Relaxed surfaces of Sr3Nb2O8 (R-3m)

Miller indices refer to the conventional cell with roughly a = 6.0 Å, c = 20.2 Å. A slab's termination, or an adsorbate's site, needn't be the most stable one. Unless it was free, the lattice is the bulk crystal's, which may come from another functional.

A (01-15) slab (6 Nb, 24 O and 9 Sr atoms), relaxed in r2SCAN with the first 13 atoms held:
39
Lattice="5.9272 0 0 2.9636 10.8661 0 0 0 24.4802" pbc="T T F"
O 5.927 10.704 9.609
O 4.412 7.7 9.904
O 7.443 7.7 9.904
O 2.964 2.716 10.446
Sr 2.964 5.193 10.897
Nb 5.927 7.385 10.921
Nb 2.964 0.965 11.048
Sr 2.964 9.608 10.984
Sr 5.927 3.157 11.072
O 5.927 5.634 11.523
O 1.448 0.649 12.064
O 4.479 0.649 12.064
O 5.927 8.512 12.36
O 6.598 3.942 6.583
O 1.514 0.687 6.817
O 4.297 1.045 6.992
O 6.333 6.934 7.207
Sr 6.029 9.687 7.505
Nb 5.978 5.162 7.746
Nb 5.883 0.562 7.768
Sr 2.617 2.783 7.784
Sr 2.852 7.145 8.029
O 2.701 9.581 8.071
O 4.152 4.927 8.251
O 7.136 4.758 9.152
O 6.152 1.49 9.348
O 3.187 6.858 12.62
O 4.173 3.592 12.815
O 1.189 3.423 13.714
Sr 5.816 1.205 13.939
O 2.698 9.634 13.895
Nb 3.014 3.187 14.221
Sr 5.581 5.568 14.185
Nb 2.918 7.787 14.2
Sr 6.028 9.529 14.464
O 3.369 1.416 14.759
O 7.259 7.306 14.977
O 4.476 7.664 15.151
O 3.633 4.409 15.384

A (10-11) slab (12 Nb, 48 O and 18 Sr atoms), relaxed in r2SCAN+rVV10 with the first 28 atoms held:
78
Lattice="7.5144 0 0 -2.9148 10.821 0 0 0 30.207" pbc="T T F"
Sr 2.3 2.216 12.636
Sr 4.6 7.627 12.636
Sr 6.315 3.704 13.598
Sr 1.101 9.114 13.598
O 4.488 1.287 13.736
O -0.727 6.697 13.736
O 0.112 1.594 13.935
O 1.23 4.224 13.935
O 2.412 7.004 13.935
O 3.529 9.634 13.935
O 4.195 4.605 14.181
O -1.019 10.015 14.181
Nb 2.563 5.299 14.63
Nb -2.652 10.709 14.63
Nb 4.336 1.351 15.577
Nb -0.878 6.761 15.577
O 2.704 2.045 16.026
O 5.004 7.455 16.026
O 5.67 2.426 16.272
O -0.727 5.056 16.272
O 0.455 7.836 16.272
O 1.573 10.466 16.272
O 2.412 5.363 16.471
O -2.803 10.773 16.471
Sr 0.584 2.946 16.609
Sr 2.884 8.356 16.609
Sr 4.6 4.433 17.571
Sr -0.615 9.843 17.571
O -0.202 4.59 8.432
Sr 4.571 10.735 8.376
O 1.454 1.956 8.531
Sr -1.103 6.885 8.743
O -0.816 9.6 8.817
O 2.235 10.145 8.83
Sr 3.869 1.705 8.873
O 3.96 4.161 9.004
O 4.211 8.063 9.065
O 6.284 1.895 9.363
Nb 0.214 3.1 9.359
O 1.173 7.236 9.4
Nb 2.501 8.488 9.647
Nb -0.782 9.962 10.618
Nb 4.382 4.677 10.692
O 5.911 5.749 10.872
O -2.46 10.665 10.917
O 3.346 0.509 11.051
O 0.663 3.47 11.147
O 3.12 5.757 11.492
O 2.515 8.887 11.464
O 4.634 3.082 11.628
O -0.553 8.433 11.604
Sr 5.796 0.695 11.661
Sr 0.749 6.095 11.683
Sr 6.318 0.544 18.546
Sr 0.936 5.965 18.524
O 2.238 3.627 18.603
O 4.565 8.978 18.579
O -0.83 3.173 18.743
O -1.435 6.303 18.715
O 1.022 8.59 19.06
O 1.253 0.73 19.156
O 4.145 1.395 19.29
O 3.288 6.311 19.335
Nb 4.817 7.383 19.515
Nb 2.467 2.098 19.589
Nb -0.816 3.572 20.56
O 0.512 4.824 20.807
Nb 1.471 8.96 20.848
O 2.915 10.165 20.844
O 4.988 3.997 21.142
O 5.239 7.899 21.203
Sr -2.184 10.355 21.333
O 6.964 1.915 21.377
O 2.501 2.46 21.39
Sr 2.788 5.175 21.464
O 0.231 10.104 21.676
Sr 4.628 1.325 21.831
O 1.887 7.47 21.775

A (10-11) slab (6 Nb, 24 O and 9 Sr atoms), relaxed in r2SCAN+rVV10 with the first 25 atoms held:
39
Lattice="5.879 0 0 -2.9395 6.9156 0 0 0 32.9425" pbc="T T F"
Sr 2.939 3.114 12.498
O 0 2.377 12.636
O -1.511 5.146 12.835
O 1.511 5.146 12.835
O 2.939 0.81 13.081
Nb 0 5.952 13.53
Nb 0 2.213 14.477
O 0 0.439 14.926
O 1.511 3.019 15.172
O 4.368 3.019 15.172
O 0 5.788 15.371
Sr 2.939 5.051 15.509
Sr 2.939 1.249 16.471
Sr 0 4.363 17.434
O 2.939 3.627 17.571
O -1.429 6.395 17.77
O 1.429 6.395 17.77
O 0 2.059 18.017
Nb 0 0.286 18.466
Nb 2.939 3.462 19.412
O 2.939 1.689 19.861
O -1.429 4.269 20.108
O 1.429 4.269 20.108
O 0 0.122 20.307
Sr 0 6.301 20.444
O 2.939 1.338 7.884
Nb 2.939 1.152 9.609
O 0 6.273 10.218
O 1.515 2.077 10.456
O 4.364 2.077 10.456
Sr 0 3.894 10.537
Sr 0 0.283 11.549
Sr 0 2.216 21.393
Sr 2.939 5.521 22.406
O 1.515 0.422 22.486
O 4.364 0.422 22.486
O 2.939 3.141 22.725
Nb 2.939 1.347 23.334
O 2.939 1.161 25.059

A (01-15) slab (8 Nb, 32 O and 12 Sr atoms), relaxed in r2SCAN+rVV10 with the first 20 atoms held:
52
Lattice="5.879 0 0 2.9395 10.8143 0 0 0 27.61" pbc="T T F"
O 2.939 2.791 11.69
Sr 2.939 5.256 12.148
Nb 5.879 7.43 12.162
Sr 2.939 9.644 12.227
Nb 2.939 1.044 12.292
Sr 5.879 3.218 12.306
O 5.879 5.682 12.764
O 1.429 0.738 13.312
O 4.45 0.738 13.312
O 5.879 8.564 13.598
O 2.939 6.729 14.013
O 1.429 3.74 14.298
O 4.45 3.74 14.298
O 2.939 9.61 14.846
Sr 5.879 1.261 15.304
Nb 2.939 3.435 15.318
Sr 5.879 5.649 15.383
Nb 2.939 7.863 15.448
Sr 5.879 10.037 15.462
O 2.939 1.687 15.92
O 5.879 4.083 7.698
O 1.578 1.013 8.242
O 4.301 1.013 8.242
O 5.879 7.103 8.463
Sr 5.879 9.713 8.773
Sr 2.939 2.922 9.032
Nb 5.879 5.29 9.001
Nb 5.879 0.613 9.075
O 2.939 9.553 9.221
Sr 2.939 7.146 9.336
O 1.558 4.933 9.995
O 4.321 4.933 9.995
O 5.879 1.366 10.759
O 5.879 10.586 10.959
O 4.317 7.715 11.215
O 7.441 7.715 11.215
O 4.501 7.577 16.395
O 7.257 7.577 16.395
O 2.939 4.707 16.651
O 5.879 3.112 16.851
O 4.497 10.359 17.615
O 7.261 10.359 17.615
Sr 5.879 8.146 18.274
O 5.879 5.74 18.389
Nb 5.879 3.866 18.535
Sr 2.939 1.556 18.578
Nb 2.939 10.003 18.609
Sr 2.939 5.579 18.837
O 2.939 8.189 19.147
O 1.578 3.465 19.368
O 4.301 3.465 19.368
O 5.879 0.395 19.912

A (11-23) slab (8 Nb, 32 O and 12 Sr atoms), relaxed in r2SCAN+rVV10 with the first 24 atoms held:
52
Lattice="7.5144 0 0 2.2998 9.9196 0 0 0 27.8774" pbc="T T F"
O 3.027 4.573 11.776
Nb 3.178 2.747 12.021
O 8.584 9.358 12.026
O 7.403 4.406 12.101
O 5.619 9.15 12.43
Sr 5.215 5.76 12.593
O 4.81 2.369 12.756
O 3.027 7.114 13.084
O 1.845 2.161 13.159
Nb 7.251 8.772 13.164
O 7.403 6.946 13.41
Sr 6.93 1.878 13.71
Sr 1.199 4.948 14.167
O 3.027 9.8 14.468
O 6.285 4.665 14.718
Nb 3.178 7.974 14.713
O 7.403 9.632 14.793
O 3.319 4.457 15.122
Sr 2.915 1.066 15.285
O 4.81 7.595 15.448
O 0.727 2.42 15.776
Nb 4.952 4.078 15.856
O 1.845 7.388 15.851
O 5.103 2.253 16.102
O 4.881 6.372 7.883
Sr 3.451 4.683 9.027
O 5.037 9.271 9.113
Nb 5.262 7.448 9.293
O 8.556 4.503 9.487
O 5.517 4.221 10.006
Sr 4.87 0.275 10.144
O 6.965 7.457 10.133
O 3.06 1.871 10.405
Nb 7.204 3.638 10.418
O 3.832 6.979 10.418
O 7.196 1.76 10.49
Sr 8.965 6.513 11.199
Sr 3.601 9.844 11.16
Sr 6.679 0.313 16.678
Sr 6.829 6.902 16.717
O 8.448 5.066 17.388
Nb 0.926 3.188 17.46
O 5.07 4.955 17.473
O 6.597 9.766 17.459
Sr 3.259 6.551 17.734
O 3.465 9.288 17.744
O 2.613 2.605 17.871
O 7.088 2.322 18.39
Nb 5.167 9.297 18.585
O 5.392 7.474 18.764
Sr 4.678 2.143 18.851
O 3.248 0.454 19.994

A (11-20) slab (8 Nb, 32 O and 12 Sr atoms), relaxed in r2SCAN+rVV10 with the first 22 atoms held:
52
Lattice="7.5144 0 0 2.9148 9.0847 0 0 0 27.2398" pbc="T T F"
Nb 5.478 0.871 12.15
O 7.11 1.697 12.15
O 4.145 2.151 12.15
Sr 1.716 2.771 12.15
Sr 5.215 4.542 12.15
Sr 8.713 6.314 12.15
O 6.285 6.933 12.15
O 3.319 7.387 12.15
Nb 4.952 8.214 12.15
O 3.027 4.359 13.579
O 7.403 4.725 13.579
O 2.188 0.183 13.661
O 8.241 8.902 13.661
Sr 0 0 15.09
Sr 3.499 1.771 15.09
O 1.07 2.391 15.09
O 5.619 2.845 15.09
Nb 7.251 3.671 15.09
Nb 3.178 5.413 15.09
O 4.81 6.24 15.09
O 9.359 6.694 15.09
Sr 6.93 7.313 15.09
O 3.5 4.349 7.921
O 6.929 4.736 7.921
O 1.088 2.267 8.938
O 9.341 6.818 8.938
Nb 7.19 3.461 9.154
Nb 3.239 5.623 9.154
Sr 3.452 2.287 9.28
Sr 6.977 6.797 9.28
O 5.81 2.231 9.397
O 4.619 6.853 9.397
Sr 0 0 9.554
O 3.046 4.506 10.674
O 7.384 4.579 10.674
O 2.152 0.371 10.761
O 8.278 8.714 10.761
O 3.063 4.172 16.479
O 7.366 4.913 16.479
O 2.169 0.037 16.565
O 8.26 9.048 16.565
Sr 5.215 4.542 17.686
O 6.919 2.311 17.843
O 3.51 6.774 17.843
Sr 1.762 2.255 17.96
Sr 8.667 6.83 17.96
Nb 5.539 1.081 18.085
Nb 4.89 8.004 18.085
O 4.126 2.275 18.302
O 6.303 6.809 18.302
O 1.715 0.194 19.319
O 8.714 8.891 19.319

A (0001) slab (4 Nb, 16 O and 6 Sr atoms), relaxed in r2SCAN+rVV10 with the first 10 atoms held:
26
Lattice="5.879 0 0 -2.9395 5.0914 0 0 0 27.6689" pbc="T T F"
Nb 0 0 11.906
O 0 1.744 12.517
O -1.429 4.219 12.517
O 1.429 4.219 12.517
Sr 2.939 1.697 13.265
Sr 0 3.394 14.404
O 1.511 0.872 15.152
O 4.368 0.872 15.152
O 2.939 3.347 15.152
Nb 0 0 15.763
Sr 0 0 7.866
O -1.449 2.558 8.37
O 1.449 2.558 8.37
O 0 5.067 8.37
Nb 2.939 1.697 9.026
O 0 0 10.063
Sr 0 3.394 10.351
O 2.939 1.697 10.875
O 0 3.394 16.794
Sr 2.939 1.697 17.318
O 0 0 17.606
Nb 0 3.394 18.643
O 2.939 0.025 19.299
O 1.491 2.533 19.299
O 4.388 2.533 19.299
Sr 0 0 19.803

A (01-15) slab (12 Nb, 48 O and 18 Sr atoms), relaxed in r2SCAN+rVV10 with the first 26 atoms held:
78
Lattice="5.879 0 0 2.9395 10.8143 0 0 0 33.9226" pbc="T T F"
O 2.939 6.729 14.013
O 1.429 3.74 14.298
O 4.45 3.74 14.298
O 2.939 9.61 14.846
Sr 5.879 1.261 15.304
Nb 2.939 3.435 15.318
Sr 5.879 5.649 15.383
Nb 2.939 7.863 15.448
Sr 5.879 10.037 15.462
O 2.939 1.687 15.92
O 4.45 7.557 16.468
O 7.308 7.557 16.468
O 2.939 4.569 16.754
O 5.879 2.734 17.169
O 4.45 10.559 17.454
O 7.308 10.559 17.454
O 5.879 5.616 18.002
Sr 2.939 1.654 18.539
Sr 5.879 8.08 18.46
Nb 2.939 10.254 18.474
Nb 5.879 3.868 18.604
Sr 2.939 6.042 18.618
O 2.939 8.506 19.076
O 1.511 3.562 19.625
O 4.368 3.562 19.625
O 5.879 0.574 19.91
O 5.879 4.151 7.671
O 1.583 1.075 8.319
O 4.296 1.075 8.319
O 5.879 7.17 8.466
Sr 5.879 9.72 8.808
Sr 2.939 3.041 8.928
Nb 5.879 5.352 8.985
Nb 5.879 0.611 9.105
O 2.939 9.555 9.125
Sr 2.939 7.175 9.384
O 1.571 4.998 9.952
O 4.308 4.998 9.952
O 5.879 1.187 10.864
O 5.879 10.404 11.078
O 4.314 7.765 11.27
O 7.444 7.765 11.27
O 2.939 2.733 11.493
Sr 2.939 5.26 12.147
Nb 2.939 1.01 12.248
Nb 5.879 7.425 12.2
Sr 5.879 3.114 12.343
Sr 2.939 9.721 12.252
O 5.879 5.62 12.638
O 1.48 0.799 13.354
O 4.399 0.799 13.354
O 5.879 8.351 13.777
O 5.879 9.766 20.145
O 4.42 6.504 20.569
O 7.338 6.504 20.569
O 2.939 1.682 21.284
Sr 2.939 4.188 21.579
Nb 5.879 6.292 21.675
Sr 2.939 8.396 21.67
Nb 5.879 10.691 21.722
Sr 5.879 2.043 21.776
O 5.879 4.569 22.43
O 4.314 10.351 22.653
O 7.444 10.351 22.653
O 5.879 7.713 22.845
O 2.939 6.116 23.058
O 1.369 2.305 23.971
O 4.51 2.305 23.971
Sr 5.879 0.127 24.539
Nb 2.939 6.692 24.817
O 2.939 8.562 24.798
Nb 2.939 1.951 24.937
Sr 5.879 4.262 24.995
Sr 5.879 8.397 25.115
O 2.939 0.132 25.457
O 4.522 6.227 25.604
O 7.236 6.227 25.604
O 2.939 3.151 26.251

A (11-23) slab (12 Nb, 48 O and 18 Sr atoms), relaxed in r2SCAN+rVV10 with the first 28 atoms held:
78
Lattice="7.5144 0 0 2.2998 9.9196 0 0 0 33.2616" pbc="T T F"
Sr 6.93 1.878 13.71
Sr 1.199 4.948 14.167
O 3.027 9.8 14.468
O 6.285 4.665 14.718
Nb 3.178 7.974 14.713
O 7.403 9.632 14.793
O 3.319 4.457 15.122
Sr 2.915 1.066 15.285
O 4.81 7.595 15.448
O 0.727 2.42 15.776
Nb 4.952 4.078 15.856
O 1.845 7.388 15.851
O 5.103 2.253 16.102
Sr 6.93 7.104 16.402
Sr 6.414 0.255 16.86
O 8.241 5.106 17.16
Nb 0.878 3.281 17.405
O 6.285 9.891 17.41
O 5.103 4.939 17.485
O 3.319 9.683 17.814
Sr 2.915 6.293 17.977
O 2.51 2.902 18.14
O 7.059 2.694 18.543
O 8.241 7.647 18.468
Nb 4.952 9.305 18.548
O 5.103 7.479 18.794
Sr 4.631 2.411 19.094
Sr 6.414 5.482 19.552
O 4.73 6.309 8.007
Sr 3.466 4.492 9.118
O 4.989 9.244 9.115
Nb 5.236 7.423 9.355
O 8.56 4.519 9.592
Sr 4.9 0.19 10.037
O 7.018 7.511 10.014
O 5.554 4.496 10.248
O 7.068 1.774 10.314
O 3.385 2.09 10.289
Nb 7.182 3.643 10.474
O 3.899 7.095 10.632
Sr 3.601 9.902 11.129
Sr 8.998 6.577 11.176
O 2.924 4.535 11.855
Nb 3.216 2.721 12.03
O 8.692 9.307 11.984
O 7.443 4.09 12.241
O 5.812 9.5 12.232
Sr 5.111 5.619 12.602
O 1.779 1.925 12.879
O 4.711 2.489 13.058
Nb 7.283 8.834 13.117
O 2.93 6.953 13.205
O 7.301 6.981 13.243
O 6.043 0.378 20.019
O 2.899 0.406 20.057
Nb 8.361 8.445 20.144
O 8.633 4.87 20.204
O 4.051 5.434 20.383
Sr 0.719 1.74 20.659
O 5.901 3.269 21.021
O 2.317 7.779 21.03
Nb 2.614 4.638 21.231
O 6.952 7.972 21.278
O 2.906 2.824 21.407
Sr 4.346 0.782 22.086
Sr 4.529 7.376 22.132
O 1.931 0.264 22.63
Nb 6.162 3.717 22.787
O 6.276 5.586 22.948
O 7.79 2.863 23.014
O 2.445 5.269 22.973
Sr 8.444 7.169 23.225
O 8.626 9.768 23.247
O 4.784 2.84 23.669
Nb 2.893 9.856 23.907
Sr 2.364 2.867 24.143
O 3.14 8.035 24.147
O 1.099 1.05 25.255

A (11-20) slab (12 Nb, 48 O and 18 Sr atoms), relaxed in r2SCAN+rVV10 with the first 30 atoms held:
78
Lattice="7.5144 0 0 2.9148 9.0847 0 0 0 33.1188" pbc="T T F"
O 3.027 4.359 13.579
O 7.403 4.725 13.579
O 2.188 0.183 13.661
O 8.241 8.902 13.661
Sr 0 0 15.09
Sr 3.499 1.771 15.09
O 1.07 2.391 15.09
O 5.619 2.845 15.09
Nb 7.251 3.671 15.09
Nb 3.178 5.413 15.09
O 4.81 6.24 15.09
O 9.359 6.694 15.09
Sr 6.93 7.313 15.09
O 2.188 0.183 16.518
O 8.241 8.902 16.518
O 3.027 4.359 16.6
O 7.403 4.725 16.6
Nb 5.478 0.871 18.029
O 7.11 1.697 18.029
O 4.145 2.151 18.029
Sr 1.716 2.771 18.029
Sr 5.215 4.542 18.029
Sr 8.713 6.314 18.029
O 6.285 6.933 18.029
O 3.319 7.387 18.029
Nb 4.952 8.214 18.029
O 2.188 0.183 19.54
O 3.027 4.359 19.458
O 7.403 4.725 19.458
O 8.241 8.902 19.54
O 3.538 4.38 7.967
O 6.891 4.705 7.967
O 1.114 2.284 8.953
O 9.315 6.801 8.953
Nb 7.179 3.419 9.183
Nb 3.25 5.666 9.183
Sr 3.48 2.318 9.292
Sr 6.949 6.767 9.292
O 5.838 2.13 9.376
O 4.592 6.954 9.376
Sr 0 0 9.586
O 2.231 0.453 10.742
O 7.371 4.5 10.73
O 3.058 4.584 10.73
O 8.199 8.631 10.742
Nb 5.454 0.802 12.093
O 7.153 1.5 12.058
O 4.194 2.183 12.103
O 6.236 6.902 12.103
O 3.277 7.584 12.058
Nb 4.975 8.282 12.093
Sr 1.687 2.766 12.156
Sr 8.743 6.319 12.156
Sr 5.215 4.542 12.259
Sr 0 0 20.86
Sr 3.528 1.777 20.963
O 1.021 2.36 21.016
Nb 7.275 3.74 21.026
Nb 3.154 5.345 21.026
O 9.408 6.725 21.016
Sr 6.901 7.308 20.963
O 5.576 3.042 21.061
O 4.853 6.043 21.061
O 5.358 0.042 22.388
O 2.984 4.089 22.377
O 7.445 4.996 22.377
O 5.071 9.043 22.388
Sr 5.215 4.542 23.533
O 6.891 2.412 23.743
O 3.538 6.673 23.743
Sr 1.735 2.224 23.827
Sr 8.694 6.86 23.827
Nb 5.55 1.124 23.936
Nb 4.879 7.961 23.936
O 4.101 2.259 24.166
O 6.328 6.826 24.166
O 1.677 0.162 25.152
O 8.753 8.922 25.152
